Relaxed structures from a DFT study of the reaction O-H* + HfCp(NMe2)3 → O-Hf(C5H5)(NMe2)2* + HNMe2 (first ligand exchange) on amorphous Ta2O5 with 4.7 OH per nm²

They can include metastable forms, forms that only their symmetry keeps from distorting, and reference structures, such as a clean host or a free molecule. Many lattices were held, and may come from another functional. Learned potentials proposed many of the starting structures, and made any amorphous part.

A slab (11 C, 35 H, 1 Hf, 3 N, 66 O and 24 Ta atoms), relaxed in r2SCAN+rVV10 with the first 49 atoms held:
140
Lattice="11.1278 0 0 -0.443 11.4116 0 0 0 32.5" pbc="T T F"
H 3.724 9.519 6
H 2.882 7.387 6.176
O 2.842 9.295 6.318
O 2.924 6.495 6.567
H 0.595 9.244 6.573
H 1.854 0.684 7.546
O 0.745 9.534 7.479
H 6.773 5.905 7.679
O 9.882 7.999 7.74
O 7.698 6.181 7.752
O 4.599 10.291 7.785
O 2.536 0.328 8.125
O 4.84 5.154 8.054
Ta 2.679 9.712 8.248
Ta 3.183 6.081 8.387
O 7.596 0.341 8.471
O 9.711 10.951 8.577
H 5.228 4.593 8.747
O 1.61 5.16 8.701
O 10.525 2.332 8.774
O 10.202 5.142 8.752
Ta 9.133 6.652 8.841
O 3.209 7.957 8.753
Ta 5.841 0.005 9.033
O 1.934 2.64 8.963
Ta 10.502 9.309 9.037
O 4.866 1.625 9.154
Ta 9.224 1.087 9.33
Ta 0.371 3.85 9.551
O 7.918 2.576 9.663
O 1.227 9.525 9.707
Ta 3.028 1.444 9.814
O 8.508 8.423 9.819
O 3.427 10.754 9.916
O -0.254 7.551 10.129
O 3.652 5.793 10.381
O 8.093 5.995 10.474
O 5.946 4.169 10.618
O 5.814 10.594 10.649
Ta 7.89 4.029 10.814
O 9.86 3.814 10.904
O 9.649 0.663 11.041
O 5.704 8.032 10.97
O 10.435 9.963 11.014
O 1.763 1.004 11.234
O 3.557 2.826 11.165
O 1.224 3.877 11.188
Ta 7.494 7.897 11.373
O 2.809 8.551 11.393
Ta 4.327 4.606 11.548
Ta 0.817 8.429 11.539
Ta 4.374 9.528 11.607
Ta -0.209 11.405 12.22
O 1.223 6.728 12.365
O 7.713 9.404 12.479
O 3.764 11.229 12.505
O -0.061 2.029 12.564
O 7.995 3.506 12.596
Ta 1.932 2.721 12.714
O 10.24 8.102 12.727
O 0.999 9.986 12.719
O 5.383 5.494 12.888
Ta 10.014 3.578 13.016
O 2.919 4.607 12.951
O 9.958 5.427 12.968
O 7.715 6.829 12.995
O 4.827 9.041 13.346
O 3.544 2.313 13.719
O 9.698 11.111 13.701
O 1.62 0.877 13.757
O 0.78 3.929 13.821
Ta 1.737 5.846 13.991
Ta 3.475 0.39 14.084
Ta 9.658 6.996 14.062
O 2.971 7.274 14.178
Ta 8.198 10.151 14.177
Ta 6.486 5.966 14.326
O 6.699 11.289 14.263
O 9.413 3.219 14.802
O 0.152 6.592 14.951
O 8.696 8.476 14.972
O 2.863 10.099 15.029
O 8.331 5.711 15.145
Ta 3.974 8.566 15.124
O 5.639 7.286 15.207
O 6.237 4.38 15.376
O 4.819 0.796 15.471
H 3.12 4.463 15.749
O 2.498 5.199 15.718
Ta 7.993 3.804 15.94
Ta 6.523 0.338 16.088
O 7.34 2.032 16.243
O 5.377 9.703 16.172
O 7.99 10.729 16.193
H 3.11 6.81 16.689
H 5.945 9.108 16.686
O 3.383 7.747 16.755
H 7.948 7.763 16.932
H 10.154 5.957 16.998
H 8.311 10.233 16.953
H 1.094 5.037 17.527
H 5.904 6.111 17.496
H 0.883 7.432 17.512
O 8.474 4.321 17.608
H 10.404 8.169 17.643
C 7.526 7.587 17.916
O 6.375 0.143 17.994
N 10.422 6.087 17.973
C -0.062 7.41 18.065
C 6.462 6.699 18.211
H 10.929 4.051 18.255
C 0.289 5.029 18.268
H 5.587 10.794 18.469
H 7.664 2.484 18.775
H 0.13 7.641 19.115
C 7.975 8.143 19.141
H 0.699 5.211 19.262
Hf 8.482 5.639 19.286
H 8.789 8.845 19.264
C 6.253 6.708 19.608
H 6.139 2.649 19.658
C 7.237 2.711 19.748
H 5.515 6.125 20.142
N 7.673 4.003 20.239
C 7.188 7.599 20.185
H 7.538 1.91 20.442
N 9.733 6.01 20.895
H 10.16 3.944 21.027
H 7.29 7.816 21.24
H 9.659 8.107 21.158
C 10.401 4.883 21.529
H 0.369 5.006 21.527
C 7.199 4.18 21.6
C 10.104 7.217 21.603
H 0.07 7.363 21.614
H 6.098 4.118 21.659
H 7.507 5.147 22.008
H 7.595 3.395 22.265
H 10.096 4.786 22.585
H 9.788 7.174 22.66

A slab (11 C, 35 H, 1 Hf, 3 N, 66 O and 24 Ta atoms), relaxed in r2SCAN+rVV10 with the first 49 atoms held:
140
Lattice="11.1278 0 0 -0.443 11.4116 0 0 0 32.5" pbc="T T F"
H 3.724 9.519 6
H 2.882 7.387 6.176
O 2.842 9.295 6.318
O 2.924 6.495 6.567
H 0.595 9.244 6.573
H 1.854 0.684 7.546
O 0.745 9.534 7.479
H 6.773 5.905 7.679
O 9.882 7.999 7.74
O 7.698 6.181 7.752
O 4.599 10.291 7.785
O 2.536 0.328 8.125
O 4.84 5.154 8.054
Ta 2.679 9.712 8.248
Ta 3.183 6.081 8.387
O 7.596 0.341 8.471
O 9.711 10.951 8.577
H 5.228 4.593 8.747
O 1.61 5.16 8.701
O 10.525 2.332 8.774
O 10.202 5.142 8.752
Ta 9.133 6.652 8.841
O 3.209 7.957 8.753
Ta 5.841 0.005 9.033
O 1.934 2.64 8.963
Ta 10.502 9.309 9.037
O 4.866 1.625 9.154
Ta 9.224 1.087 9.33
Ta 0.371 3.85 9.551
O 7.918 2.576 9.663
O 1.227 9.525 9.707
Ta 3.028 1.444 9.814
O 8.508 8.423 9.819
O 3.427 10.754 9.916
O -0.254 7.551 10.129
O 3.652 5.793 10.381
O 8.093 5.995 10.474
O 5.946 4.169 10.618
O 5.814 10.594 10.649
Ta 7.89 4.029 10.814
O 9.86 3.814 10.904
O 9.649 0.663 11.041
O 5.704 8.032 10.97
O 10.435 9.963 11.014
O 1.763 1.004 11.234
O 3.557 2.826 11.165
O 1.224 3.877 11.188
Ta 7.494 7.897 11.373
O 2.809 8.551 11.393
Ta 4.332 4.614 11.557
Ta 0.797 8.431 11.554
Ta 4.371 9.519 11.587
Ta 0.221 0 12.225
O 1.246 6.766 12.409
O -0.046 2.031 12.536
O 7.7 9.395 12.488
O 3.777 11.174 12.508
O 8.002 3.52 12.59
Ta 1.945 2.717 12.71
O 10.225 8.087 12.735
O 1.002 9.998 12.713
O 5.38 5.526 12.878
Ta 10.041 3.587 12.983
O 2.918 4.592 12.951
O 9.981 5.429 12.972
O 7.706 6.816 12.994
O 4.856 8.995 13.354
O 3.563 2.254 13.648
O 9.696 11.104 13.708
O 1.59 0.875 13.778
O 0.789 3.912 13.85
Ta 1.761 5.843 14.015
Ta 3.435 0.346 14.066
Ta 9.649 6.986 14.095
Ta 8.194 10.144 14.19
Ta 6.513 5.927 14.331
O 3.049 7.159 14.316
O 6.701 11.296 14.265
O 9.383 3.107 14.727
O 0.152 6.627 14.944
O 2.847 10.003 14.933
O 8.677 8.46 14.978
O 8.334 5.634 15.146
Ta 4.106 8.584 15.107
O 6.252 4.244 15.228
O 5.678 7.217 15.284
O 4.731 0.759 15.469
Ta 7.943 3.604 15.839
O 2.392 5.202 15.798
Ta 6.392 0.115 16.088
O 7.314 1.914 16.222
H 1.972 4.422 16.176
O 5.252 9.724 16.212
O 7.947 10.634 16.212
H 0.476 9.983 16.449
H 2.997 6.873 16.603
O 3.366 7.75 16.844
H 8.189 9.97 16.864
H 2.578 11.023 17.012
H 0.699 6.427 17.367
C 0.305 9.775 17.517
O 8.468 4.122 17.594
H -0.295 8.864 17.581
H 8.937 4.949 17.745
H 5.11 6.251 17.78
H 5.214 8.598 17.884
H -0.287 10.613 17.923
O 6.331 0.221 18.028
C 2.426 10.768 18.064
H 2.908 5.14 18.167
H 6.747 6.801 18.176
N 1.554 9.613 18.22
C 1.086 6.403 18.379
H 6.796 0.931 18.479
C 5.711 6.754 18.536
H 3.429 10.584 18.493
H 2.484 0.243 18.592
C 2.262 5.735 18.797
N 5.177 8.11 18.787
Hf 2.751 8.203 18.995
H 7.064 9.004 19.157
H 5.691 6.18 19.467
C 0.563 7.09 19.504
H 10.812 7.72 19.517
C 6.103 8.853 19.665
H 5.675 9.822 19.912
C 2.462 6.01 20.171
C 1.407 6.844 20.61
H 6.284 8.287 20.578
H 1.754 10.765 20.563
H 3.278 5.642 20.78
N 3.158 9.21 20.772
C 2.358 10.28 21.329
H 4.429 7.682 21.482
H 1.283 7.245 21.606
C 3.881 8.56 21.839
H 2.986 11.047 21.812
H 1.666 9.906 22.108
H 4.614 9.232 22.318
H 3.203 8.211 22.641

A slab (11 C, 35 H, 1 Hf, 3 N, 66 O and 24 Ta atoms), relaxed in r2SCAN+rVV10 with the first 49 atoms held:
140
Lattice="11.1278 0 0 -0.443 11.4116 0 0 0 32.5" pbc="T T F"
H 3.724 9.519 6
H 2.882 7.387 6.176
O 2.842 9.295 6.318
O 2.924 6.495 6.567
H 0.595 9.244 6.573
H 1.854 0.684 7.546
O 0.745 9.534 7.479
H 6.773 5.905 7.679
O 9.882 7.999 7.74
O 7.698 6.181 7.752
O 4.599 10.291 7.785
O 2.536 0.328 8.125
O 4.84 5.154 8.054
Ta 2.679 9.712 8.248
Ta 3.183 6.081 8.387
O 7.596 0.341 8.471
O 9.711 10.951 8.577
H 5.228 4.593 8.747
O 1.61 5.16 8.701
O 10.525 2.332 8.774
O 10.202 5.142 8.752
Ta 9.133 6.652 8.841
O 3.209 7.957 8.753
Ta 5.841 0.005 9.033
O 1.934 2.64 8.963
Ta 10.502 9.309 9.037
O 4.866 1.625 9.154
Ta 9.224 1.087 9.33
Ta 0.371 3.85 9.551
O 7.918 2.576 9.663
O 1.227 9.525 9.707
Ta 3.028 1.444 9.814
O 8.508 8.423 9.819
O 3.427 10.754 9.916
O -0.254 7.551 10.129
O 3.652 5.793 10.381
O 8.093 5.995 10.474
O 5.946 4.169 10.618
O 5.814 10.594 10.649
Ta 7.89 4.029 10.814
O 9.86 3.814 10.904
O 9.649 0.663 11.041
O 5.704 8.032 10.97
O 10.435 9.963 11.014
O 1.763 1.004 11.234
O 3.557 2.826 11.165
O 1.224 3.877 11.188
Ta 7.494 7.897 11.373
O 2.809 8.551 11.393
Ta 4.33 4.612 11.558
Ta 0.794 8.432 11.557
Ta 4.369 9.527 11.569
Ta -0.226 11.407 12.235
O 1.239 6.768 12.425
O -0.034 2.029 12.544
O 7.71 9.388 12.488
O 3.793 11.173 12.513
O 8.006 3.526 12.591
Ta 1.954 2.713 12.714
O 10.219 8.084 12.735
O 0.989 9.991 12.721
O 5.386 5.508 12.88
Ta 10.048 3.585 12.977
O 2.919 4.592 12.962
O 9.991 5.424 12.986
O 7.709 6.807 12.995
O 4.889 8.988 13.325
O 3.585 2.266 13.645
O 9.676 11.115 13.703
O 1.618 0.877 13.783
O 0.798 3.908 13.862
Ta 1.754 5.845 14.024
Ta 3.475 0.366 14.08
Ta 9.644 6.99 14.1
Ta 8.176 10.141 14.202
Ta 6.526 5.904 14.328
O 3.076 7.133 14.275
O 6.665 11.228 14.291
O 9.382 3.075 14.712
O 0.148 6.641 14.948
O 2.851 9.994 14.887
O 8.668 8.454 14.994
Ta 4.11 8.593 15.038
O 6.268 4.219 15.228
O 8.342 5.622 15.153
O 5.691 7.199 15.273
O 4.761 0.756 15.486
Ta 7.957 3.572 15.833
O 2.361 5.298 15.874
Ta 6.402 0.113 16.175
O 5.237 9.689 16.17
O 7.951 10.652 16.236
O 7.323 1.891 16.251
H 1.897 4.575 16.309
H 0.722 9.955 16.283
H 3.02 6.791 16.601
H 2.409 0.319 16.71
O 3.403 7.686 16.789
H 8.254 10.034 16.908
H 5.596 8.015 17.278
H 0.683 8.519 17.291
C 0.8 9.602 17.321
O 8.546 4.118 17.561
H 8.976 4.976 17.643
C 2.653 0.028 17.744
H 4.985 5.844 17.72
H 6.746 5.97 17.755
H 7.755 8.051 17.823
H -0.048 10.033 17.884
N 2.078 10.005 17.899
H 3.662 0.381 17.953
O 6.216 0.129 18.061
C 5.824 6.285 18.256
H 0.92 6.62 18.262
N 5.71 7.754 18.257
H 1.939 0.576 18.384
C 7.027 8.327 18.6
Hf 3.343 8.607 18.708
H 6.957 9.414 18.671
H 5.292 10.934 18.703
H 3.181 5.368 18.897
C 1.558 6.869 19.1
H 5.847 5.906 19.282
C 2.762 6.21 19.43
H 7.383 7.93 19.553
N 4.382 10.017 19.923
H 3.23 0.011 19.996
C 1.371 7.927 20.024
H 0.552 8.633 20.03
H 4.77 0.606 20.635
C 3.319 6.848 20.56
H 5.799 8.6 20.619
C 3.674 11.135 20.552
C 2.463 7.913 20.928
C 5.39 9.573 20.882
H 4.252 6.592 21.044
H 6.225 10.287 20.962
H 3.357 10.872 21.574
H 2.619 8.602 21.746
H 4.951 9.478 21.888

A slab (11 C, 35 H, 1 Hf, 3 N, 66 O and 24 Ta atoms), relaxed in r2SCAN+rVV10 with the first 49 atoms held:
140
Lattice="11.1278 0 0 -0.443 11.4116 0 0 0 32.5" pbc="T T F"
H 3.724 9.519 6
H 2.882 7.387 6.176
O 2.842 9.295 6.318
O 2.924 6.495 6.567
H 0.595 9.244 6.573
H 1.854 0.684 7.546
O 0.745 9.534 7.479
H 6.773 5.905 7.679
O 9.882 7.999 7.74
O 7.698 6.181 7.752
O 4.599 10.291 7.785
O 2.536 0.328 8.125
O 4.84 5.154 8.054
Ta 2.679 9.712 8.248
Ta 3.183 6.081 8.387
O 7.596 0.341 8.471
O 9.711 10.951 8.577
H 5.228 4.593 8.747
O 1.61 5.16 8.701
O 10.525 2.332 8.774
O 10.202 5.142 8.752
Ta 9.133 6.652 8.841
O 3.209 7.957 8.753
Ta 5.841 0.005 9.033
O 1.934 2.64 8.963
Ta 10.502 9.309 9.037
O 4.866 1.625 9.154
Ta 9.224 1.087 9.33
Ta 0.371 3.85 9.551
O 7.918 2.576 9.663
O 1.227 9.525 9.707
Ta 3.028 1.444 9.814
O 8.508 8.423 9.819
O 3.427 10.754 9.916
O -0.254 7.551 10.129
O 3.652 5.793 10.381
O 8.093 5.995 10.474
O 5.946 4.169 10.618
O 5.814 10.594 10.649
Ta 7.89 4.029 10.814
O 9.86 3.814 10.904
O 9.649 0.663 11.041
O 5.704 8.032 10.97
O 10.435 9.963 11.014
O 1.763 1.004 11.234
O 3.557 2.826 11.165
O 1.224 3.877 11.188
Ta 7.494 7.897 11.373
O 2.809 8.551 11.393
Ta 4.33 4.613 11.557
Ta 0.794 8.432 11.557
Ta 4.369 9.526 11.57
Ta -0.228 11.41 12.233
O 1.243 6.769 12.426
O -0.037 2.031 12.539
O 7.715 9.39 12.482
O 3.786 11.171 12.509
O 8.004 3.528 12.594
Ta 1.952 2.714 12.713
O 10.222 8.085 12.739
O 0.991 9.994 12.718
O 5.381 5.523 12.874
Ta 10.047 3.586 12.983
O 2.923 4.588 12.965
O 9.99 5.426 12.985
O 7.71 6.809 12.994
O 4.887 8.991 13.328
O 3.58 2.258 13.641
O 9.675 11.116 13.703
O 1.606 0.877 13.784
O 0.799 3.911 13.861
Ta 1.757 5.844 14.024
Ta 3.458 0.358 14.074
Ta 9.646 6.988 14.101
Ta 8.179 10.135 14.198
Ta 6.516 5.916 14.326
O 3.087 7.127 14.273
O 6.653 11.207 14.276
O 9.398 3.078 14.719
O 0.153 6.643 14.94
O 2.84 9.986 14.885
O 8.664 8.451 14.991
Ta 4.105 8.59 15.04
O 8.332 5.608 15.141
O 6.242 4.24 15.233
O 5.702 7.223 15.273
O 4.746 0.754 15.475
Ta 7.945 3.593 15.81
O 2.351 5.311 15.882
Ta 6.392 0.113 16.147
O 7.311 1.897 16.17
O 5.213 9.701 16.194
O 7.947 10.655 16.226
H 1.833 4.643 16.343
H 0.727 9.877 16.314
H 3.021 6.783 16.6
H 2.402 0.277 16.687
O 3.416 7.675 16.789
H 8.24 10.032 16.898
H 5.63 7.99 17.257
H 0.681 8.491 17.392
C 0.812 9.573 17.367
O 8.478 4.082 17.574
C 2.666 0.008 17.722
H 5.058 5.826 17.71
H 6.823 5.976 17.793
H 7.788 8.058 17.797
H 3.677 0.37 17.906
H -0.025 10.04 17.917
N 2.098 9.99 17.913
O 6.26 0.184 18.044
N 5.746 7.751 18.242
H 8.439 3.429 18.28
C 5.881 6.281 18.261
H 0.961 6.609 18.345
H 1.961 0.568 18.362
C 7.06 8.342 18.57
H 6.978 9.428 18.63
Hf 3.398 8.609 18.704
H 5.339 10.977 18.677
H 3.253 5.381 18.914
C 1.626 6.871 19.156
H 5.88 5.917 19.291
C 2.844 6.222 19.455
H 7.424 7.959 19.525
H 3.299 0.061 19.946
N 4.437 10.051 19.893
C 1.458 7.933 20.078
H 0.634 8.632 20.101
C 3.733 11.175 20.512
H 4.837 0.639 20.605
C 3.426 6.87 20.567
H 5.859 8.646 20.602
C 5.448 9.62 20.853
H 6.282 10.337 20.923
H 4.372 6.622 21.028
C 2.573 7.931 20.95
H 3.4 10.916 21.531
H 2.746 8.623 21.762
H 5.014 9.537 21.863

A slab (11 C, 35 H, 1 Hf, 3 N, 66 O and 24 Ta atoms), relaxed in r2SCAN+rVV10 with the first 49 atoms held:
140
Lattice="11.1278 0 0 -0.443 11.4116 0 0 0 32.5" pbc="T T F"
H 3.724 9.519 6
H 2.882 7.387 6.176
O 2.842 9.295 6.318
O 2.924 6.495 6.567
H 0.595 9.244 6.573
H 1.854 0.684 7.546
O 0.745 9.534 7.479
H 6.773 5.905 7.679
O 9.882 7.999 7.74
O 7.698 6.181 7.752
O 4.599 10.292 7.785
O 2.536 0.328 8.125
O 4.84 5.154 8.054
Ta 2.679 9.712 8.248
Ta 3.183 6.081 8.387
O 7.596 0.341 8.471
O 9.711 10.951 8.577
H 5.228 4.592 8.747
O 1.61 5.16 8.701
O 10.525 2.332 8.774
O 10.202 5.142 8.752
Ta 9.133 6.652 8.841
O 3.209 7.957 8.753
Ta 5.841 0.005 9.033
O 1.934 2.64 8.963
Ta 10.502 9.309 9.037
O 4.866 1.625 9.154
Ta 9.224 1.087 9.33
Ta 0.372 3.85 9.551
O 7.918 2.576 9.663
O 1.227 9.526 9.707
Ta 3.028 1.444 9.814
O 8.508 8.423 9.819
O 3.427 10.754 9.916
O -0.254 7.551 10.128
O 3.652 5.792 10.381
O 8.093 5.994 10.474
O 5.946 4.169 10.618
O 5.814 10.594 10.649
Ta 7.89 4.029 10.814
O 9.86 3.814 10.904
O 9.649 0.663 11.041
O 5.704 8.032 10.97
O 10.435 9.963 11.014
O 1.763 1.004 11.234
O 3.557 2.826 11.165
O 1.224 3.877 11.188
Ta 7.494 7.897 11.373
O 2.809 8.551 11.393
Ta 0.812 8.433 11.542
Ta 4.328 4.614 11.556
Ta 4.379 9.512 11.616
Ta -0.219 11.406 12.225
O 1.229 6.766 12.415
O 7.695 9.404 12.472
O 3.761 11.186 12.525
O -0.04 2.03 12.551
O 8.013 3.515 12.594
Ta 1.958 2.706 12.711
O 10.207 8.103 12.692
O 0.991 9.987 12.729
O 5.366 5.537 12.886
Ta 10.047 3.591 12.973
O 2.924 4.583 12.958
O 9.982 5.435 12.973
O 7.704 6.815 12.991
O 4.816 8.977 13.353
O 3.568 2.255 13.674
O 9.675 11.124 13.698
O 1.603 0.869 13.78
O 0.798 3.916 13.846
Ta 1.734 5.825 14.019
Ta 3.448 0.346 14.094
Ta 9.655 7.018 14.055
O 3.081 7.116 14.241
Ta 8.163 10.172 14.174
O 6.637 11.279 14.22
Ta 6.484 5.972 14.327
O 9.427 3.18 14.752
O 0.144 6.673 14.923
O 8.657 8.481 14.942
O 2.857 10.025 15.012
O 8.336 5.685 15.142
Ta 3.992 8.516 15.149
O 6.269 4.328 15.282
O 5.695 7.279 15.292
O 4.753 0.763 15.501
Ta 8.014 3.771 15.849
O 2.313 5.266 15.836
Ta 6.493 0.331 16.064
O 7.341 2.037 16.126
O 5.369 9.692 16.158
O 7.914 10.714 16.161
H 1.856 4.547 16.282
H 6.072 9.122 16.496
H 3.016 6.838 16.746
H 10.6 10.545 16.712
O 3.381 7.746 16.798
H 8.36 7.661 16.861
H 8.358 10.393 17.002
H 10.484 8.861 17.238
O 8.581 4.152 17.602
C 10.527 9.892 17.594
H 9.822 0.862 17.823
O 6.417 0.222 17.947
C 8.184 7.336 17.878
H 8.671 5.038 17.988
H 5.964 7.4 18.028
H 0.33 10.019 18.165
N 9.351 10.228 18.399
C 6.923 7.232 18.503
C 9.812 0.246 18.734
H 10.248 6.974 18.665
H 6.211 10.985 18.652
C 9.177 6.979 18.832
H 8.918 0.534 19.295
H 10.698 0.507 19.331
H 4.909 8.744 19.319
Hf 8.223 9.08 19.712
C 7.128 6.819 19.845
H 4.357 10.353 19.77
C 8.517 6.649 20.048
C 5.023 9.53 20.065
N 6.407 9.992 20.16
H -0.008 9.903 20.533
H 6.361 0.59 20.648
H 6.352 6.654 20.582
H 8.996 6.334 20.965
H 4.666 9.149 21.035
C 6.461 11.143 21.067
H 7.936 0.037 21.259
N 9.281 9.404 21.417
C 10.705 9.645 21.511
H 0.121 8.761 21.885
H 6.001 10.895 22.036
H -0.203 10.475 22.2
H 7.637 8.838 22.603
C 8.71 9.044 22.698
H 9.188 8.147 23.128
H 8.823 9.858 23.431

A slab (12 H, 66 O and 24 Ta atoms), relaxed in r2SCAN+rVV10 with the first 49 atoms held:
102
Lattice="11.1278 0 0 -0.443 11.4116 0 0 0 32.5" pbc="T T F"
H 3.724 9.519 6
H 2.882 7.387 6.176
O 2.842 9.295 6.318
O 2.924 6.495 6.567
H 0.595 9.244 6.573
H 1.854 0.684 7.546
O 0.745 9.534 7.479
H 6.773 5.905 7.679
O 9.882 7.999 7.74
O 7.698 6.181 7.752
O 4.599 10.292 7.785
O 2.536 0.328 8.125
O 4.84 5.154 8.054
Ta 2.679 9.712 8.248
Ta 3.183 6.081 8.387
O 7.596 0.341 8.471
O 9.711 10.951 8.577
H 5.228 4.592 8.747
O 1.61 5.16 8.701
O 10.525 2.332 8.774
O 10.202 5.142 8.752
Ta 9.133 6.652 8.841
O 3.209 7.957 8.753
Ta 5.841 0.005 9.033
O 1.934 2.64 8.963
Ta 10.502 9.309 9.037
O 4.866 1.625 9.154
Ta 9.224 1.087 9.33
Ta 0.372 3.85 9.551
O 7.918 2.576 9.663
O 1.227 9.526 9.707
Ta 3.028 1.444 9.814
O 8.508 8.423 9.819
O 3.427 10.754 9.916
O -0.254 7.551 10.128
O 3.652 5.792 10.381
O 8.093 5.994 10.474
O 5.946 4.169 10.618
O 5.814 10.594 10.649
Ta 7.89 4.029 10.814
O 9.86 3.814 10.904
O 9.649 0.663 11.041
O 5.704 8.032 10.97
O 10.435 9.963 11.014
O 1.763 1.004 11.234
O 3.557 2.826 11.165
O 1.224 3.877 11.188
Ta 7.494 7.897 11.373
O 2.809 8.551 11.393
Ta 0.811 8.429 11.545
Ta 4.327 4.612 11.555
Ta 4.378 9.515 11.612
Ta -0.208 11.406 12.219
O 1.214 6.757 12.402
O 7.7 9.412 12.47
O 3.768 11.205 12.513
O -0.041 2.03 12.559
O 8.01 3.505 12.588
Ta 1.954 2.714 12.715
O 10.202 8.106 12.716
O 0.996 9.985 12.726
O 5.373 5.522 12.888
Ta 10.041 3.594 12.973
O 2.92 4.591 12.952
O 9.953 5.435 12.995
O 7.696 6.828 13.004
O 4.827 8.996 13.344
O 3.571 2.281 13.685
O 9.7 11.113 13.698
O 1.624 0.873 13.769
O 0.79 3.924 13.842
Ta 1.744 5.837 14.015
Ta 3.472 0.369 14.086
Ta 9.65 7.023 14.085
O 3.07 7.153 14.206
Ta 8.192 10.161 14.165
Ta 6.486 5.96 14.33
O 6.701 11.312 14.26
O 9.395 3.17 14.749
O 0.149 6.663 14.92
O 8.653 8.491 14.978
O 2.893 10.064 15.015
Ta 3.995 8.527 15.144
O 8.329 5.692 15.167
O 6.289 4.287 15.258
O 5.664 7.251 15.285
O 4.819 0.786 15.475
O 2.35 5.276 15.814
Ta 8.02 3.769 15.875
Ta 6.523 0.345 16.087
O 5.422 9.687 16.124
O 7.994 10.755 16.183
O 7.364 2.039 16.29
H 1.908 4.568 16.292
H 6.103 9.087 16.455
H 2.985 6.868 16.756
O 3.334 7.782 16.763
H 8.405 10.318 16.934
O 8.609 4.266 17.6
H 8.819 5.162 17.88
O 6.325 0.122 17.98
H 5.457 10.796 18.424

A slab (9 C, 28 H, 1 Hf, 2 N, 66 O and 24 Ta atoms), relaxed in r2SCAN+rVV10 with the first 49 atoms held:
130
Lattice="11.1278 0 0 -0.443 11.4116 0 0 0 32.5" pbc="T T F"
H 3.724 9.519 6
H 2.882 7.387 6.176
O 2.842 9.295 6.318
O 2.924 6.495 6.567
H 0.595 9.244 6.573
H 1.854 0.684 7.546
O 0.745 9.534 7.479
H 6.773 5.905 7.679
O 9.882 7.999 7.74
O 7.698 6.181 7.752
O 4.599 10.291 7.785
O 2.536 0.328 8.125
O 4.84 5.154 8.054
Ta 2.679 9.712 8.248
Ta 3.183 6.081 8.387
O 7.596 0.341 8.471
O 9.711 10.951 8.577
H 5.228 4.593 8.747
O 1.61 5.16 8.701
O 10.525 2.332 8.774
O 10.202 5.142 8.752
Ta 9.133 6.652 8.841
O 3.209 7.957 8.753
Ta 5.841 0.005 9.033
O 1.934 2.64 8.963
Ta 10.502 9.309 9.037
O 4.866 1.625 9.154
Ta 9.224 1.087 9.33
Ta 0.371 3.85 9.551
O 7.918 2.576 9.663
O 1.227 9.525 9.707
Ta 3.028 1.444 9.814
O 8.508 8.423 9.819
O 3.427 10.754 9.916
O -0.254 7.551 10.129
O 3.652 5.793 10.381
O 8.093 5.995 10.474
O 5.946 4.169 10.618
O 5.814 10.594 10.649
Ta 7.89 4.029 10.814
O 9.86 3.814 10.904
O 9.649 0.663 11.041
O 5.704 8.032 10.97
O 10.435 9.963 11.014
O 1.763 1.004 11.234
O 3.557 2.826 11.165
O 1.224 3.877 11.188
Ta 7.494 7.897 11.373
O 2.809 8.551 11.393
Ta 4.319 4.611 11.558
Ta 0.803 8.412 11.569
Ta 4.371 9.518 11.558
Ta -0.225 11.399 12.228
O -0.048 2.024 12.536
O 1.31 6.803 12.511
O 7.711 9.349 12.495
O 3.79 11.155 12.509
O 7.997 3.497 12.587
Ta 1.943 2.716 12.707
O 10.248 8.063 12.734
O 1.006 9.99 12.713
O 5.35 5.55 12.876
Ta 10.023 3.561 12.982
O 2.908 4.606 12.963
O 9.971 5.403 12.97
O 7.71 6.771 12.991
O 4.827 8.943 13.337
O 3.574 2.265 13.639
O 9.694 11.104 13.699
O 1.606 0.885 13.779
O 0.768 3.9 13.843
Ta 3.46 0.359 14.062
Ta 1.74 5.796 14.123
Ta 9.639 6.969 14.073
O 6.542 11.16 14.088
Ta 6.499 5.926 14.313
Ta 8.201 10.154 14.263
O 2.979 7.147 14.626
O 9.356 3.092 14.744
O 8.656 8.424 14.936
O 2.875 10.023 14.95
O 0.114 6.574 14.968
Ta 4.113 8.597 15.067
O 6.247 4.218 15.18
O 8.314 5.612 15.167
O 5.67 7.212 15.275
O 4.791 0.751 15.42
Ta 7.937 3.658 15.842
O 2.301 4.985 15.823
Ta 6.548 0.179 15.918
H 1.977 4.117 16.077
O 7.936 10.75 16.074
O 7.278 1.941 16.282
O 5.344 9.683 16.261
H 4.595 6.007 17.123
O 3.613 8.194 17.069
H 7.82 7.529 17.194
H 3.096 7.41 17.284
O 8.425 4.191 17.602
H 7.611 9.857 17.626
H 9.301 8.363 17.716
H 8.654 5.11 17.777
O 5.868 11.315 17.937
C 8.302 8.036 18.028
H 5.573 5.043 18.218
C 4.895 5.909 18.164
Hf 5.087 9.097 18.296
N 7.493 9.209 18.422
H 6.456 0.643 18.532
N 5.559 7.096 18.675
H 4 5.634 18.758
H 3.661 0.203 18.905
H 8.398 7.351 18.872
H 1.979 9.243 18.855
H 9.175 10.121 19.356
C 2.847 9.485 19.45
C 3.501 10.737 19.471
C 8.125 9.886 19.569
H 6.888 5.886 19.792
H 7.599 10.813 19.79
C 6.196 6.734 19.924
C 3.556 8.597 20.288
C 4.611 10.623 20.341
H 6.766 7.56 20.353
H 3.32 7.556 20.46
H 8.089 9.241 20.45
H 5.307 11.41 20.597
H 5.46 6.417 20.689
C 4.647 9.305 20.843
H 5.371 8.914 21.544
